Relaxed crystal structures

Ag2Se (P212121), no spin, relaxed in r2SCAN+rVV10:
{"group": "P2_12_12_1", "cell": {"a": 4.441, "b": 7.04, "c": 7.546}, "sites": [["Ag", "4a", 0.8206, 0.6182, 0.4517], ["Ag", "4a", 0.4871, 0.2704, 0.3718], ["Se", "4a", 0.1214, 0.4933, 0.165]]}
